Relaxed crystal structures

Na2NiFeO4 (P2/m), relaxed in r2SCAN+U:
{"group": "P2/m", "cell": {"a": 5.293, "b": 2.929, "c": 5.637, "beta": 109.77}, "sites": [["Na", "1a", 0, 0, 0], ["Na", "1e", 0.5, 0.5, 0], ["Ni", "1f", 0, 0.5, 0.5], ["Fe", "1g", 0.5, 0, 0.5], ["O", "2m", 0.2212, 0, 0.6902], ["O", "2n", 0.278, 0.5, 0.2889]]}

LiNi2FeO4 (Cmmm), relaxed in r2SCAN+U:
{"group": "Cmmm", "cell": {"a": 5.911, "b": 8.354, "c": 2.955}, "sites": [["Li", "2a", 0, 0, 0], ["Fe", "2b", 0.5, 0, 0], ["Ni", "4f", 0.25, 0.25, 0.5], ["O", "4i", 0, 0.2566, 0], ["O", "4h", 0.2628, 0, 0.5]]}

Na2CuFeO4 (P21/m), relaxed in r2SCAN+U:
{"group": "P2_1/m", "cell": {"a": 10.383, "b": 3.002, "c": 5.577, "beta": 108.22}, "sites": [["Na", "2e", 0.1232, 0.25, -0.0029], ["Na", "2e", 0.6263, 0.25, 0.0014], ["Cu", "2e", 0.8767, 0.25, 0.4999], ["Fe", "2e", 0.3721, 0.25, 0.4992], ["O", "2e", 0.0085, 0.25, 0.3027], ["O", "2e", 0.5079, 0.25, 0.2965], ["O", "2e", 0.2391, 0.25, 0.701], ["O", "2e", 0.7449, 0.25, 0.7057]]}

Na2CuFeO4 (R-3m), relaxed in r2SCAN+U:
{"group": "R-3m", "cell": {"a": 3.004, "c": 31.705}, "sites": [["Cu", "3a", 0, 0, 0], ["Fe", "3b", 0, 0, 0.5], ["Na", "6c", 0, 0, 0.2514], ["O", "6c", 0, 0, 0.366], ["O", "6c", 0, 0, 0.1321]]}

Li2CuFeO4 (P21/m), relaxed in r2SCAN+U:
{"group": "P2_1/m", "cell": {"a": 5.921, "b": 2.923, "c": 8.679, "beta": 110.01}, "sites": [["Li", "2e", 0.4605, 0.25, 0.1215], ["Li", "2e", 0.1866, 0.25, 0.6328], ["Cu", "2e", 0.9225, 0.25, 0.1198], ["Fe", "2e", 0.6918, 0.25, 0.627], ["O", "2e", 0.2959, 0.25, 0.8793], ["O", "2e", 0.8334, 0.25, 0.8755], ["O", "2e", 0.0735, 0.25, 0.3669], ["O", "2e", 0.5496, 0.25, 0.3785]]}

Na2CuFeO4 (P21/m), relaxed in r2SCAN+U:
{"group": "P2_1/m", "cell": {"a": 10.39, "b": 3.001, "c": 6.325, "beta": 123.11}, "sites": [["Na", "2e", 0.1228, 0.25, -0.0048], ["Na", "2e", 0.6272, 0.25, 0.0035], ["Cu", "2e", 0.1232, 0.25, 0.4991], ["Fe", "2e", 0.6275, 0.25, 0.5002], ["O", "2e", 0.8931, 0.25, 0.3035], ["O", "2e", 0.3898, 0.25, 0.2955], ["O", "2e", 0.8615, 0.25, 0.7025], ["O", "2e", 0.3578, 0.25, 0.7038]]}

K2CuFeO4 (R-3m), relaxed in r2SCAN+U:
{"group": "R-3m", "cell": {"a": 3.082, "c": 35.689}, "sites": [["Cu", "3a", 0, 0, 0], ["Fe", "3b", 0, 0, 0.5], ["K", "6c", 0, 0, 0.2514], ["O", "6c", 0, 0, 0.3615], ["O", "6c", 0, 0, 0.1368]]}

Na2CuFeO4 (C2/m), relaxed in r2SCAN+U:
{"group": "C2/m", "cell": {"a": 13.7, "b": 3.003, "c": 10.38, "beta": 129.29}, "sites": [["Na", "2a", 0, 0, 0], ["Na", "2c", 0, 0, 0.5], ["Na", "4i", 0.4968, 0, 0.2472], ["Cu", "4i", 0.2499, 0, 0.8762], ["Fe", "4i", 0.2496, 0, 0.3729], ["O", "4i", 0.1519, 0, 0.9598], ["O", "4i", 0.1467, 0, 0.4557], ["O", "4i", 0.3505, 0, 0.2898], ["O", "4i", 0.3526, 0, 0.7955]]}

Na2CuFeO4 (C2/m), relaxed in PBE+U:
{"group": "C2/m", "cell": {"a": 13.899, "b": 3.052, "c": 10.554, "beta": 129.39}, "sites": [["Na", "2a", 0, 0, 0], ["Na", "2c", 0, 0, 0.5], ["Na", "4i", 0.4962, 0, 0.2477], ["Cu", "4i", 0.2501, 0, 0.8759], ["Fe", "4i", 0.2491, 0, 0.3724], ["O", "4i", 0.152, 0, 0.9598], ["O", "4i", 0.1484, 0, 0.4569], ["O", "4i", 0.3501, 0, 0.2912], ["O", "4i", 0.3528, 0, 0.7939]]}
